Relaxed structures from a DFT study of Cl on an outer site of N in free-standing monolayer MoSi2N4

They can include metastable forms and reference structures, such as a clean host or a free molecule. Learned potentials proposed many of the starting structures, and made any amorphous part.

A slab (ClMo36N143Si72, charge +2), relaxed in r2SCAN+rVV10:
252
Lattice="17.3378 0 0 -8.6689 15.015 0 0 0 23" pbc="T T F"
N 1.445 0.834 7.709
N 4.334 0.835 7.702
N 7.222 0.835 7.701
N 10.113 0.835 7.697
N 13.005 0.835 7.701
N 15.893 0.835 7.702
N 0 3.336 7.702
N 2.89 3.336 7.702
N 5.779 3.337 7.699
N 8.668 3.337 7.695
N 11.559 3.337 7.695
N 14.448 3.337 7.699
N -1.445 5.838 7.701
N 1.445 5.839 7.699
N 4.334 5.838 7.701
N 7.224 5.839 7.695
N 10.113 5.839 7.693
N 13.003 5.839 7.695
N -2.89 8.342 7.697
N 0 8.341 7.698
N 2.89 8.341 7.698
N 5.779 8.342 7.697
N 8.669 8.342 7.695
N 11.558 8.342 7.695
N -4.336 10.845 7.701
N -1.446 10.845 7.698
N 1.445 10.844 7.698
N 4.335 10.845 7.698
N 7.225 10.845 7.701
N 10.113 10.845 7.699
N -5.78 13.347 7.702
N -2.891 13.347 7.699
N -0.001 13.348 7.698
N 2.89 13.348 7.698
N 5.78 13.347 7.699
N 8.67 13.347 7.702
Si -0.002 1.67 8.18
Si 2.891 1.67 8.18
Si 5.78 1.67 8.18
Si 8.669 1.67 8.178
Si 11.557 1.67 8.178
Si 14.447 1.67 8.18
Si -1.447 4.171 8.18
Si 1.445 4.172 8.176
Si 4.336 4.171 8.18
Si 7.225 4.172 8.177
Si 10.113 4.172 8.175
Si 13.002 4.172 8.177
Si -2.891 6.674 8.178
Si -0.001 6.674 8.18
Si 2.89 6.674 8.18
Si 5.78 6.674 8.178
Si 8.669 6.673 8.175
Si 11.558 6.673 8.175
Si -4.335 9.175 8.178
Si -1.445 9.176 8.179
Si 1.445 9.176 8.18
Si 4.335 9.176 8.179
Si 7.224 9.175 8.178
Si 10.113 9.174 8.177
Si -5.78 11.677 8.18
Si -2.889 11.678 8.179
Si 0 11.679 8.18
Si 2.889 11.679 8.18
Si 5.779 11.678 8.18
Si 8.669 11.677 8.18
Si -7.224 14.179 8.18
Si -4.334 14.18 8.176
Si -1.444 14.181 8.18
Si 1.445 14.181 8.179
Si 4.333 14.181 8.18
Si 7.223 14.18 8.176
N -0.004 1.671 9.927
N 2.893 1.671 9.927
N 5.776 1.674 9.926
N 8.669 1.67 9.92
N 11.558 1.67 9.92
N 14.451 1.674 9.926
N -1.448 4.166 9.926
N 1.445 4.169 9.921
N 4.337 4.166 9.926
N 7.224 4.171 9.919
N 10.113 4.172 9.917
N 13.003 4.171 9.919
N -2.891 6.673 9.92
N -0.001 6.672 9.922
N 2.89 6.672 9.922
N 5.78 6.673 9.92
N 8.669 6.673 9.917
N 11.558 6.673 9.917
N -4.336 9.175 9.92
N -1.446 9.176 9.921
N 1.445 9.175 9.921
N 4.335 9.176 9.921
N 7.225 9.175 9.92
N 10.113 9.176 9.919
N -5.786 11.679 9.926
N -2.892 11.679 9.922
N -0.001 11.679 9.921
N 2.89 11.679 9.921
N 5.781 11.679 9.922
N 8.675 11.679 9.926
N -7.224 14.176 9.927
N -4.336 14.182 9.921
N -1.447 14.183 9.922
N 1.445 14.182 9.921
N 4.336 14.183 9.922
N 7.225 14.182 9.921
Mo 5.782 0.002 11.166
Mo 8.67 0.001 11.164
Mo 11.557 0.001 11.164
Mo 14.445 0.002 11.166
Mo 1.445 2.509 11.16
Mo 4.34 2.506 11.178
Mo 7.228 2.505 11.165
Mo 10.113 2.505 11.162
Mo 12.999 2.505 11.165
Mo 15.887 2.506 11.178
Mo -0.003 5.007 11.166
Mo 2.892 5.007 11.166
Mo 5.784 5.008 11.165
Mo 8.67 5.006 11.161
Mo 11.556 5.006 11.161
Mo 14.443 5.008 11.165
Mo -1.446 7.508 11.164
Mo 1.445 7.508 11.165
Mo 4.336 7.508 11.164
Mo 7.226 7.507 11.162
Mo 10.113 7.506 11.161
Mo 13.001 7.507 11.162
Mo -2.89 10.009 11.164
Mo -0.001 10.01 11.164
Mo 2.89 10.01 11.164
Mo 5.779 10.009 11.164
Mo 8.669 10.005 11.165
Mo 11.558 10.005 11.165
Mo -4.334 12.509 11.166
Mo -1.445 12.513 11.165
Mo 1.445 12.513 11.164
Mo 4.334 12.513 11.165
Mo 7.223 12.509 11.166
Mo 10.114 12.506 11.178
Mo -5.774 15.012 11.16
Mo 8.664 15.012 11.16
N 0.046 1.642 12.431
N 2.843 1.642 12.431
N 5.791 1.669 12.415
N 8.671 1.67 12.408
N 11.556 1.67 12.408
N 14.436 1.669 12.415
N -1.451 4.181 12.415
N 1.445 4.168 12.408
N 4.34 4.181 12.415
N 7.228 4.174 12.409
N 10.113 4.173 12.406
N 12.999 4.174 12.409
N -2.893 6.675 12.408
N -0.002 6.673 12.41
N 2.891 6.673 12.41
N 5.782 6.675 12.408
N 8.67 6.673 12.406
N 11.557 6.673 12.406
N -4.335 9.173 12.408
N -1.446 9.176 12.409
N 1.445 9.176 12.408
N 4.335 9.176 12.409
N 7.224 9.173 12.408
N 10.113 9.171 12.409
N -5.774 11.668 12.415
N -2.891 11.677 12.41
N 0 11.679 12.408
N 2.889 11.679 12.408
N 5.78 11.677 12.41
N 8.663 11.668 12.415
N -7.224 14.235 12.431
N -4.338 14.183 12.408
N -1.444 14.183 12.41
N 1.445 14.182 12.409
N 4.334 14.183 12.41
N 7.227 14.183 12.408
Si 5.847 1.679 14.146
Si 8.686 1.671 14.144
Si 11.541 1.671 14.144
Si 14.38 1.679 14.146
Si -0.238 1.806 14.066
Si 3.127 1.806 14.067
Si -1.488 4.225 14.146
Si 1.444 4.203 14.128
Si 4.377 4.225 14.146
Si 7.242 4.181 14.144
Si 10.114 4.175 14.143
Si 12.985 4.181 14.144
Si -2.901 6.687 14.144
Si -0.003 6.689 14.146
Si 2.892 6.689 14.146
Si 5.79 6.687 14.144
Si 8.672 6.672 14.143
Si 11.555 6.672 14.143
Si -4.329 9.16 14.144
Si -1.442 9.178 14.146
Si 1.445 9.181 14.145
Si 4.332 9.178 14.146
Si 7.218 9.16 14.144
Si 10.113 9.155 14.144
Si -5.754 11.615 14.146
Si 8.644 11.614 14.146
Si -2.877 11.669 14.146
Si 0.004 11.676 14.145
Si 2.885 11.676 14.145
Si 5.767 11.669 14.146
Si -7.224 13.907 14.067
Si -4.307 14.165 14.128
Si -1.43 14.175 14.146
Si 1.445 14.178 14.146
Si 4.319 14.175 14.146
Si 7.197 14.165 14.128
N 4.387 0.833 14.644
N 7.251 0.829 14.644
N 10.113 0.831 14.637
N 12.976 0.829 14.644
N 15.84 0.833 14.644
N 5.792 3.345 14.638
N 8.674 3.337 14.634
N 11.553 3.337 14.634
N 14.435 3.345 14.638
N -0.025 3.384 14.644
N 2.914 3.384 14.644
N 1.445 5.848 14.636
N 7.227 5.844 14.634
N 10.113 5.839 14.634
N 13 5.844 14.634
N -1.454 5.866 14.644
N 4.343 5.866 14.644
N -2.886 8.344 14.637
N 0.002 8.348 14.636
N 2.888 8.348 14.636
N 5.776 8.344 14.637
N 8.667 8.337 14.634
N 11.56 8.337 14.634
N -4.316 10.824 14.644
N -1.439 10.843 14.636
N 1.445 10.844 14.635
N 4.328 10.843 14.636
N 7.205 10.824 14.644
N 10.113 10.829 14.638
N -5.751 13.302 14.644
N -2.883 13.343 14.636
N 0.004 13.342 14.636
N 2.885 13.342 14.636
N 5.772 13.343 14.636
N 8.641 13.302 14.644
Cl 1.445 0.834 15.307

A slab (ClMo36N143Si72), relaxed in r2SCAN+rVV10:
252
Lattice="17.3378 0 0 -8.6689 15.015 0 0 0 23" pbc="T T F"
N 1.449 0.837 7.208
N 4.329 0.837 7.221
N 7.217 0.837 7.21
N 10.11 0.834 7.197
N 13 0.833 7.191
N 15.893 0.834 7.191
N 0.001 3.338 7.199
N 2.889 3.331 7.22
N 5.777 3.336 7.21
N 8.668 3.338 7.199
N 11.558 3.337 7.196
N 14.448 3.337 7.194
N -1.446 5.839 7.198
N 1.444 5.834 7.207
N 4.333 5.832 7.21
N 7.224 5.839 7.199
N 10.115 5.84 7.197
N 13.004 5.84 7.198
N -2.891 8.341 7.199
N -0.002 8.339 7.2
N 2.887 8.337 7.2
N 5.777 8.339 7.197
N 8.669 8.342 7.196
N 11.559 8.342 7.198
N -4.335 10.844 7.198
N -1.448 10.844 7.2
N 1.44 10.842 7.198
N 4.329 10.841 7.195
N 7.221 10.843 7.191
N 10.113 10.844 7.194
N -5.778 13.348 7.198
N -2.895 13.349 7.207
N -0.006 13.347 7.2
N 2.884 13.345 7.195
N 5.774 13.344 7.188
N 8.668 13.347 7.191
Si 0 1.669 7.692
Si 2.887 1.668 7.726
Si 5.775 1.67 7.712
Si 8.666 1.67 7.696
Si 11.556 1.668 7.69
Si 14.446 1.667 7.686
Si -1.445 4.171 7.691
Si 1.444 4.167 7.707
Si 4.334 4.166 7.712
Si 7.224 4.171 7.696
Si 10.114 4.172 7.693
Si 13.003 4.171 7.692
Si -2.89 6.673 7.695
Si -0.001 6.671 7.697
Si 2.888 6.669 7.7
Si 5.779 6.671 7.696
Si 8.67 6.674 7.693
Si 11.559 6.674 7.694
Si -4.335 9.176 7.695
Si -1.446 9.175 7.695
Si 1.442 9.173 7.695
Si 4.331 9.173 7.693
Si 7.222 9.175 7.69
Si 10.114 9.176 7.692
Si -5.78 11.679 7.691
Si -2.892 11.679 7.697
Si -0.004 11.678 7.695
Si 2.885 11.676 7.692
Si 5.775 11.676 7.687
Si 8.667 11.677 7.686
Si -7.224 14.181 7.691
Si -4.338 14.182 7.707
Si -1.449 14.182 7.7
Si 1.44 14.18 7.693
Si 4.33 14.179 7.687
Si 7.22 14.179 7.681
N 0.002 1.67 9.424
N 5.766 1.675 9.448
N 8.667 1.671 9.43
N 11.557 1.669 9.424
N 14.443 1.667 9.42
N -1.444 4.171 9.426
N 1.449 4.16 9.442
N 4.333 4.157 9.448
N 7.226 4.172 9.43
N 10.117 4.174 9.427
N 13.006 4.172 9.427
N -2.888 6.673 9.43
N 0.001 6.67 9.431
N 2.889 6.668 9.434
N 5.78 6.672 9.43
N 8.673 6.675 9.427
N 11.562 6.676 9.429
N -4.334 9.178 9.43
N -1.446 9.176 9.43
N 1.443 9.173 9.43
N 4.331 9.172 9.427
N 7.223 9.174 9.424
N 10.116 9.178 9.427
N -5.779 11.68 9.426
N -2.893 11.681 9.431
N -0.004 11.679 9.43
N 2.884 11.676 9.426
N 5.773 11.674 9.422
N 8.665 11.675 9.42
N -7.222 14.182 9.423
N -4.342 14.19 9.442
N -1.45 14.184 9.434
N 1.44 14.181 9.427
N 4.327 14.178 9.422
N 7.211 14.174 9.414
N 2.886 1.667 9.469
Mo 8.655 15.008 10.648
Mo 2.879 0.002 10.702
Mo 5.778 0.004 10.681
Mo 8.667 0.002 10.674
Mo 11.554 0 10.669
Mo 1.441 2.493 10.702
Mo 4.324 2.497 10.721
Mo 7.226 2.507 10.676
Mo 10.116 2.505 10.67
Mo 13.002 2.502 10.669
Mo 15.888 2.5 10.661
Mo -2.886 5.004 10.674
Mo 0.001 5 10.676
Mo 2.892 5.002 10.681
Mo 5.784 5.005 10.676
Mo 8.674 5.008 10.672
Mo 11.563 5.007 10.672
Mo -4.331 7.51 10.675
Mo -1.444 7.507 10.674
Mo 1.444 7.505 10.676
Mo 4.335 7.506 10.674
Mo 7.227 7.508 10.67
Mo 10.118 7.51 10.672
Mo -5.779 10.014 10.674
Mo -2.89 10.012 10.674
Mo -0.002 10.009 10.674
Mo 2.887 10.008 10.672
Mo 5.777 10.007 10.669
Mo 8.668 10.009 10.669
Mo -4.338 12.517 10.676
Mo -1.448 12.514 10.676
Mo 1.441 12.512 10.672
Mo 4.329 12.51 10.668
Mo 7.217 12.508 10.664
Mo 10.109 12.51 10.661
Mo 5.772 15.012 10.664
N -0.019 1.647 11.89
N 5.796 1.673 11.923
N 8.674 1.673 11.916
N 11.559 1.669 11.913
N 14.445 1.665 11.911
N -1.441 4.159 11.916
N 1.445 4.171 11.922
N 4.347 4.184 11.923
N 7.233 4.177 11.919
N 10.12 4.174 11.916
N 13.008 4.17 11.916
N -2.885 6.672 11.92
N 0 6.67 11.918
N 2.89 6.673 11.922
N 5.786 6.677 11.916
N 8.674 6.677 11.916
N 11.563 6.676 11.918
N -4.334 9.181 11.92
N -1.445 9.176 11.918
N 1.443 9.174 11.918
N 4.333 9.174 11.916
N 7.225 9.176 11.913
N 10.115 9.181 11.916
N -5.788 11.688 11.916
N -2.893 11.68 11.918
N -0.003 11.678 11.918
N 2.886 11.677 11.915
N 5.774 11.675 11.911
N 8.664 11.678 11.91
N -7.252 14.175 11.889
N -4.335 14.182 11.922
N -1.446 14.183 11.922
N 1.442 14.181 11.916
N 4.328 14.179 11.911
N 7.213 14.175 11.907
N 2.828 1.633 12.058
Si 0.02 1.552 13.606
Si 11.563 1.669 13.648
Si 14.445 1.663 13.646
Si 7.226 9.18 13.648
Si 5.769 11.671 13.646
Si 8.662 11.678 13.646
Si 4.323 14.177 13.646
Si 7.197 14.166 13.644
Si -7.316 14.256 13.605
Si 5.822 1.681 13.651
Si 8.686 1.673 13.651
Si -1.42 4.133 13.651
Si 1.455 4.16 13.655
Si 4.367 4.203 13.651
Si 7.243 4.182 13.654
Si 10.126 4.176 13.65
Si 13.015 4.169 13.651
Si -2.881 6.665 13.655
Si 0.002 6.665 13.653
Si 2.89 6.672 13.657
Si 5.792 6.687 13.651
Si 8.68 6.682 13.65
Si 11.567 6.678 13.653
Si -4.338 9.189 13.655
Si -1.448 9.175 13.653
Si 1.441 9.172 13.653
Si 4.331 9.174 13.651
Si 10.118 9.187 13.651
Si -5.801 11.719 13.651
Si -2.897 11.685 13.653
Si -0.006 11.677 13.653
Si 2.883 11.675 13.65
Si -4.339 14.196 13.655
Si -1.446 14.183 13.657
Si 1.441 14.18 13.651
Si 2.953 1.706 13.86
N 10.123 0.833 14.146
N 13.001 0.829 14.141
N 15.873 0.811 14.148
N 0.034 3.261 14.123
N 8.684 3.342 14.147
N 11.568 3.337 14.145
N 14.457 3.327 14.146
N 5.802 3.35 14.148
N -1.434 5.813 14.145
N 1.444 5.833 14.149
N 10.122 5.845 14.147
N 13.009 5.837 14.149
N 7.236 5.85 14.147
N -2.892 8.341 14.148
N -0.004 8.336 14.147
N 2.887 8.341 14.149
N 11.56 8.348 14.149
N 5.783 8.351 14.146
N 8.673 8.35 14.145
N -1.452 10.844 14.147
N 1.439 10.841 14.147
N 4.327 10.84 14.145
N 7.218 10.845 14.141
N -4.352 10.867 14.145
N 10.109 10.857 14.146
N -2.896 13.35 14.149
N -0.003 13.345 14.149
N 2.882 13.343 14.145
N 5.759 13.335 14.142
N 8.638 13.341 14.146
N -5.828 13.415 14.122
N 4.416 0.833 14.156
N 7.252 0.837 14.151
N 2.93 3.41 14.156
N 4.351 5.862 14.151
Cl 2.069 1.198 15.812

A slab (ClMo36N143Si72, charge +1, net moment 1 μB), relaxed in r2SCAN+rVV10:
252
Lattice="17.3378 0 0 -8.6689 15.015 0 0 0 23" pbc="T T F"
N 1.448 0.837 7.23
N 4.328 0.837 7.244
N 7.216 0.837 7.233
N 10.109 0.834 7.22
N 12.999 0.832 7.214
N 15.892 0.834 7.213
N 0 3.337 7.221
N 2.889 3.331 7.244
N 5.777 3.336 7.233
N 8.668 3.337 7.221
N 11.558 3.337 7.218
N 14.447 3.336 7.217
N -1.447 5.839 7.221
N 1.443 5.833 7.229
N 4.332 5.832 7.232
N 7.224 5.839 7.221
N 10.114 5.84 7.22
N 13.003 5.839 7.221
N -2.892 8.341 7.223
N -0.003 8.339 7.223
N 2.886 8.336 7.223
N 5.776 8.338 7.22
N 8.668 8.342 7.219
N 11.558 8.342 7.221
N -4.336 10.844 7.221
N -1.45 10.844 7.223
N 1.439 10.841 7.221
N 4.328 10.84 7.217
N 7.22 10.842 7.214
N 10.112 10.844 7.217
N -5.779 13.347 7.221
N -2.896 13.349 7.23
N -0.007 13.347 7.223
N 2.882 13.344 7.217
N 5.773 13.343 7.21
N 8.667 13.346 7.213
Si -0.002 1.668 7.705
Si 2.887 1.667 7.742
Si 5.774 1.67 7.727
Si 8.666 1.669 7.71
Si 11.555 1.667 7.705
Si 14.445 1.667 7.701
Si -1.446 4.17 7.706
Si 1.443 4.167 7.722
Si 4.333 4.166 7.727
Si 7.223 4.171 7.711
Si 10.114 4.171 7.707
Si 13.003 4.171 7.707
Si -2.891 6.673 7.71
Si -0.002 6.671 7.712
Si 2.887 6.669 7.715
Si 5.778 6.671 7.71
Si 8.669 6.674 7.707
Si 11.559 6.674 7.709
Si -4.336 9.176 7.71
Si -1.447 9.175 7.711
Si 1.441 9.173 7.71
Si 4.33 9.172 7.708
Si 7.221 9.174 7.705
Si 10.113 9.176 7.707
Si -5.781 11.679 7.706
Si -2.893 11.679 7.712
Si -0.005 11.677 7.71
Si 2.884 11.675 7.706
Si 5.774 11.675 7.702
Si 8.666 11.677 7.701
Si -7.225 14.18 7.705
Si -4.34 14.182 7.722
Si -1.45 14.182 7.715
Si 1.439 14.18 7.708
Si 4.329 14.178 7.702
Si 7.219 14.178 7.695
N 0 1.67 9.441
N 8.667 1.67 9.448
N 11.556 1.668 9.443
N 14.442 1.666 9.439
N -1.444 4.17 9.445
N 7.225 4.172 9.449
N 10.117 4.173 9.446
N 13.005 4.172 9.446
N -2.888 6.673 9.449
N 5.78 6.671 9.448
N 8.672 6.675 9.446
N 11.562 6.676 9.448
N -4.335 9.178 9.45
N -1.447 9.175 9.449
N 1.442 9.172 9.448
N 4.33 9.171 9.446
N 7.222 9.174 9.443
N 10.115 9.178 9.446
N -5.78 11.68 9.445
N -0.005 11.678 9.448
N 2.883 11.675 9.445
N 5.771 11.673 9.44
N 8.664 11.674 9.439
N -7.223 14.181 9.441
N 1.438 14.18 9.446
N 4.326 14.177 9.44
N 7.21 14.173 9.433
N 2.886 1.667 9.489
N 5.764 1.675 9.467
N 1.448 4.16 9.461
N 4.332 4.156 9.467
N 0 6.669 9.45
N 2.889 6.668 9.453
N -2.894 11.681 9.45
N -4.343 14.19 9.461
N -1.451 14.183 9.453
Mo 2.877 0.001 10.718
Mo 5.776 0.003 10.698
Mo 8.666 0.001 10.69
Mo 11.553 -0.001 10.684
Mo 1.439 2.492 10.718
Mo 4.323 2.497 10.738
Mo 7.226 2.507 10.692
Mo 10.115 2.505 10.686
Mo 13.001 2.501 10.685
Mo 15.887 2.499 10.677
Mo -2.887 5.004 10.69
Mo 0.001 5 10.692
Mo 2.89 5.002 10.698
Mo 5.783 5.005 10.692
Mo 8.674 5.008 10.688
Mo 11.562 5.007 10.688
Mo -4.332 7.509 10.692
Mo -1.444 7.506 10.691
Mo 1.444 7.504 10.692
Mo 4.334 7.505 10.69
Mo 7.226 7.508 10.686
Mo 10.117 7.51 10.688
Mo -5.78 10.014 10.69
Mo -2.891 10.012 10.691
Mo -0.003 10.009 10.69
Mo 2.886 10.007 10.688
Mo 5.775 10.006 10.684
Mo 8.667 10.009 10.685
Mo -4.339 12.517 10.692
Mo -1.449 12.514 10.692
Mo 1.44 12.511 10.688
Mo 4.328 12.509 10.684
Mo 7.215 12.508 10.68
Mo 10.107 12.509 10.678
Mo 5.77 15.011 10.68
Mo 8.655 15.007 10.662
N -0.019 1.645 11.901
N 5.796 1.673 11.936
N 8.674 1.672 11.929
N 11.558 1.668 11.926
N 14.444 1.664 11.923
N -1.442 4.158 11.929
N 1.444 4.17 11.936
N 4.346 4.184 11.936
N 7.233 4.177 11.931
N 10.119 4.174 11.928
N 13.007 4.169 11.929
N -2.886 6.671 11.933
N -0.001 6.67 11.931
N 2.89 6.672 11.935
N 5.785 6.676 11.929
N 8.674 6.677 11.929
N 11.562 6.676 11.931
N -4.335 9.181 11.933
N -1.446 9.175 11.931
N 1.442 9.174 11.931
N 4.332 9.173 11.929
N 7.223 9.176 11.926
N 10.114 9.181 11.929
N -5.789 11.688 11.929
N -2.894 11.68 11.931
N -0.004 11.678 11.931
N 2.885 11.676 11.928
N 5.773 11.674 11.924
N 8.662 11.677 11.923
N -7.255 14.177 11.901
N -4.336 14.182 11.936
N -1.447 14.182 11.936
N 1.441 14.181 11.929
N 4.327 14.178 11.924
N 7.212 14.174 11.92
N 2.825 1.631 12.075
Si 0.019 1.542 13.622
Si -7.324 14.261 13.623
Si 5.826 1.682 13.668
Si 8.687 1.673 13.668
Si 11.562 1.668 13.664
Si 14.442 1.661 13.663
Si -1.419 4.13 13.668
Si 1.454 4.158 13.672
Si 4.369 4.205 13.667
Si 7.244 4.183 13.67
Si 10.126 4.176 13.667
Si 13.014 4.169 13.668
Si -2.881 6.664 13.673
Si 0.001 6.664 13.67
Si 2.89 6.671 13.675
Si 5.792 6.688 13.668
Si 8.679 6.682 13.667
Si 11.567 6.678 13.67
Si -4.339 9.189 13.673
Si -1.449 9.174 13.67
Si 1.439 9.171 13.67
Si 4.33 9.173 13.668
Si 7.225 9.179 13.664
Si 10.117 9.187 13.668
Si -5.803 11.721 13.668
Si -2.898 11.685 13.671
Si -0.007 11.676 13.67
Si 2.881 11.674 13.667
Si 5.767 11.67 13.663
Si 8.66 11.677 13.664
Si -4.341 14.196 13.672
Si -1.447 14.183 13.675
Si 1.44 14.179 13.668
Si 4.321 14.175 13.663
Si 7.195 14.164 13.661
Si 2.962 1.711 13.879
N 0.035 3.255 14.13
N -5.833 13.418 14.131
N 4.421 0.834 14.167
N 7.253 0.837 14.161
N 10.123 0.833 14.156
N 12.999 0.828 14.151
N 15.868 0.809 14.157
N 8.684 3.342 14.156
N 11.568 3.336 14.154
N 14.456 3.325 14.155
N 2.932 3.412 14.167
N 5.803 3.351 14.157
N -1.435 5.811 14.154
N 1.443 5.831 14.159
N 10.122 5.844 14.156
N 13.009 5.837 14.158
N 4.351 5.863 14.161
N 7.236 5.85 14.156
N -2.893 8.34 14.157
N -0.005 8.335 14.157
N 2.885 8.34 14.159
N 11.559 8.348 14.158
N 5.782 8.351 14.156
N 8.673 8.35 14.154
N -1.454 10.844 14.157
N 1.437 10.84 14.157
N 4.325 10.839 14.155
N 7.216 10.844 14.151
N -4.354 10.868 14.155
N 10.108 10.857 14.155
N -2.898 13.35 14.159
N -0.004 13.344 14.159
N 2.88 13.342 14.155
N 5.756 13.334 14.151
N 8.635 13.338 14.158
Cl 2.052 1.185 15.79
